Relaxed structures: GaAs0.125Sb0.875/GaAs0.5625Sb0.4375 on GaAs0.5625Sb0.4375(001)

Each layer is strained to the substrate's lattice, and an alloy is one quasirandom cell.

Bulk GaAs0.125Sb0.875, strained in its (001) plane (GaAs0.125Sb0.875), relaxed in r2SCAN+rVV10:
{"group": "C2", "cell": {"a": 11.702, "b": 11.702, "c": 12.457, "beta": 90.0}, "sites": [["As", "4c", 0.1223, 0.1254, 0.1226], ["Ga", "2a", 0, 0.2399, 0], ["Ga", "2a", 0, 0.7498, 0], ["Ga", "2b", 0, 0.2499, 0.5], ["Ga", "2b", 0, 0.7518, 0.5], ["Ga", "4c", 0.0006, 0.4992, 0.2482], ["Ga", "4c", 0.0056, 0.0056, 0.2429], ["Ga", "4c", 0.2431, 0.2451, 0.2412], ["Ga", "4c", 0.2437, 0.0056, 0.007], ["Ga", "4c", 0.2493, 0.999, 0.5019], ["Ga", "4c", 0.2499, 0.75, 0.2504], ["Sb", "4c", 0.1228, 0.1246, 0.6271], ["Sb", "4c", 0.1246, 0.8773, 0.373], ["Sb", "4c", 0.125, 0.3727, 0.3728], ["Sb", "4c", 0.1253, 0.8768, 0.8773], ["Sb", "4c", 0.1254, 0.3732, 0.8767], ["Sb", "4c", 0.1273, 0.6253, 0.6271], ["Sb", "4c", 0.1274, 0.6245, 0.1229]]}

A superlattice of the two layers (19 As, 48 Ga and 29 Sb atoms), relaxed in r2SCAN:
96
Lattice="8.2746 0 0 0 8.2746 0 0 0 36.2306" pbc="T T T"
Ga 0.031 4.108 0.72
Ga 4.116 4.05 0.745
Ga 0.084 0.038 0.776
Ga 4.054 0.088 0.8
Sb 6.201 0.041 2.301
As 2.075 0.051 2.284
Sb 2.076 4.111 2.332
Sb 6.205 4.095 2.293
Ga 2.075 6.322 3.736
Ga 6.204 6.204 3.813
Ga 2.131 1.978 3.864
Ga 6.126 2.067 3.947
Sb 0.011 2.048 5.42
As 4.113 2.047 5.378
Sb 0.02 6.226 5.365
Sb 4.121 6.224 5.364
Ga 4.136 0.089 6.884
Ga 4.119 4.044 6.857
Ga 0.013 4.148 6.957
Ga 8.272 8.262 6.988
Sb 2.091 0.011 8.52
Sb 6.181 0.012 8.516
Sb 2.09 4.124 8.516
Sb 6.182 4.127 8.515
Ga 2.069 2.069 10.113
Ga 6.207 2.053 10.125
Ga 2.084 6.203 10.094
Ga 6.19 6.223 10.112
Sb 0.012 2.045 11.704
Sb 4.127 2.043 11.703
Sb 0.012 6.227 11.708
Sb 4.124 6.233 11.702
Ga 4.15 4.142 13.228
Ga 8.26 4.12 13.264
Ga 4.045 8.272 13.341
Ga 0.098 0.017 13.363
Sb 2.089 4.123 14.794
As 2.09 0.019 14.852
Sb 6.19 0.016 14.853
Sb 6.182 4.116 14.853
Ga 2.068 6.273 16.279
Ga 2.167 2.011 16.358
Ga 6.209 6.208 16.402
Ga 6.082 2.06 16.482
Sb 0.023 2.071 17.879
As 4.09 2.067 17.935
Sb 0.038 6.202 17.932
Sb 4.101 6.203 17.918
Ga 4.044 0.083 19.404
Ga 0.092 0.029 19.461
Ga 0.016 4.102 19.509
Ga 4.116 4.054 19.455
As 2.074 0.032 20.888
Sb 6.199 0.02 20.912
As 2.071 4.101 20.883
As 6.203 4.091 20.894
Ga 2.025 6.199 22.219
Ga 2.065 2.073 22.317
Ga 6.275 6.098 22.344
Ga 6.207 2.147 22.436
As 0.059 6.185 23.717
As 0.046 2.085 23.756
As 4.087 2.088 23.77
Sb 4.101 6.188 23.812
Ga 0.102 4.139 25.145
Ga 0.081 8.271 25.126
Ga 4.038 0.12 25.251
Ga 4.025 4.019 25.276
As 2.023 0.034 26.673
Sb 6.235 0.04 26.694
As 2.024 4.103 26.676
Sb 6.239 4.101 26.695
Ga 2.061 6.19 28.02
Ga 1.972 2.087 28.129
Ga 6.201 6.209 28.217
Ga 6.331 2.07 28.332
As 0.072 2.096 29.714
Sb 4.097 2.085 29.717
Sb 0.053 6.193 29.702
Sb 4.076 6.185 29.711
Ga 0.119 0.111 31.144
Ga 0.029 4.042 31.242
Ga 4.009 8.271 31.267
Ga 4.127 4.135 31.352
Sb 6.244 0.022 32.642
As 2.02 0.03 32.698
As 2.037 4.11 32.701
As 6.253 4.102 32.702
Ga 1.955 6.202 34.04
Ga 2.063 2.075 34.127
Ga 6.348 6.135 34.115
Ga 6.212 2.122 34.205
As 4.109 2.066 35.549
Sb 4.123 6.211 35.515
As 0.03 2.07 35.558
As 0.042 6.207 35.6
